Relaxed crystal structures

CoAsS (Pca21), relaxed in r2SCAN+rVV10:
{"group": "Pca2_1", "cell": {"a": 5.543, "b": 5.549, "c": 5.537}, "sites": [["Co", "4a", 0.9947, 0.2595, 0], ["As", "4a", 0.6201, 0.8698, 0.6181], ["S", "4a", 0.3823, 0.6304, 0.3805]]}

CoAsS (Pmn21), relaxed in r2SCAN+rVV10:
{"group": "Pmn2_1", "cell": {"a": 3.454, "b": 4.571, "c": 5.531}, "sites": [["Co", "2a", 0, 0.2616, 0], ["As", "2a", 0, 0.0414, 0.6245], ["S", "2a", 0, 0.449, 0.3738]]}

OsAsS (P21/c), relaxed in r2SCAN+rVV10:
{"group": "P2_1/c", "cell": {"a": 5.933, "b": 5.904, "c": 5.979, "beta": 111.18}, "sites": [["Os", "4e", 0.2834, 0.0053, 0.2961], ["As", "4e", 0.1496, 0.6269, 0.3735], ["S", "4e", 0.3434, 0.3727, 0.1857]]}

FeAsS (P21/c), relaxed in r2SCAN+rVV10:
{"group": "P2_1/c", "cell": {"a": 5.681, "b": 5.627, "c": 5.699, "beta": 111.8}, "sites": [["Fe", "4e", 0.2873, 0.0087, 0.2963], ["As", "4e", 0.1472, 0.6307, 0.3713], ["S", "4e", 0.3475, 0.3694, 0.1778]]}

RuAsS (P21/c), relaxed in r2SCAN+rVV10:
{"group": "P2_1/c", "cell": {"a": 5.907, "b": 5.897, "c": 5.953, "beta": 111.21}, "sites": [["Ru", "4e", 0.284, 0.0053, 0.2965], ["As", "4e", 0.1501, 0.6262, 0.3716], ["S", "4e", 0.3425, 0.3738, 0.1853]]}

WAsS (R-3m), relaxed in r2SCAN+rVV10:
{"group": "R-3m", "cell": {"a": 3.331, "c": 34.733}, "sites": [["W", "6c", 0, 0, 0.254], ["As", "6c", 0, 0, 0.0342], ["S", "6c", 0, 0, 0.1224]]}

ReAsS (Pmn21), relaxed in r2SCAN+rVV10:
{"group": "Pmn2_1", "cell": {"a": 3.075, "b": 5.253, "c": 6.04}, "sites": [["Re", "2a", 0, 0.2693, 0], ["As", "2a", 0, 0.0732, 0.6394], ["S", "2a", 0, 0.4247, 0.3715]]}

AlAsS (P213), relaxed in r2SCAN+rVV10:
{"group": "P2_13", "cell": {"a": 6.013}, "sites": [["Al", "4a", 0.9987, 0.9987, 0.9987], ["As", "4a", 0.6143, 0.6143, 0.6143], ["S", "4a", 0.3959, 0.3959, 0.3959]]}

OsAsS (Pbca), relaxed in r2SCAN+rVV10:
{"group": "Pbca", "cell": {"a": 5.892, "b": 5.889, "c": 11.11}, "sites": [["Os", "8c", 0.0045, 0.1211, 0.3909], ["As", "8c", 0.1218, 0.0081, 0.1791], ["S", "8c", 0.8715, 0.2513, 0.074]]}

OsAsS (P21), relaxed in r2SCAN+rVV10:
{"group": "P2_1", "cell": {"a": 5.935, "b": 5.915, "c": 6.019, "beta": 112.08}, "sites": [["Os", "2a", 0.2814, 0.005, 0.0355], ["Os", "2a", 0.7324, 1.0038, 0.4507], ["S", "2a", 0.3397, 0.3773, 0.9359], ["As", "2a", 0.6586, 0.6379, 0.5699], ["As", "2a", 0.1518, 0.6311, 0.123], ["S", "2a", 0.8453, 0.3854, 0.3783]]}
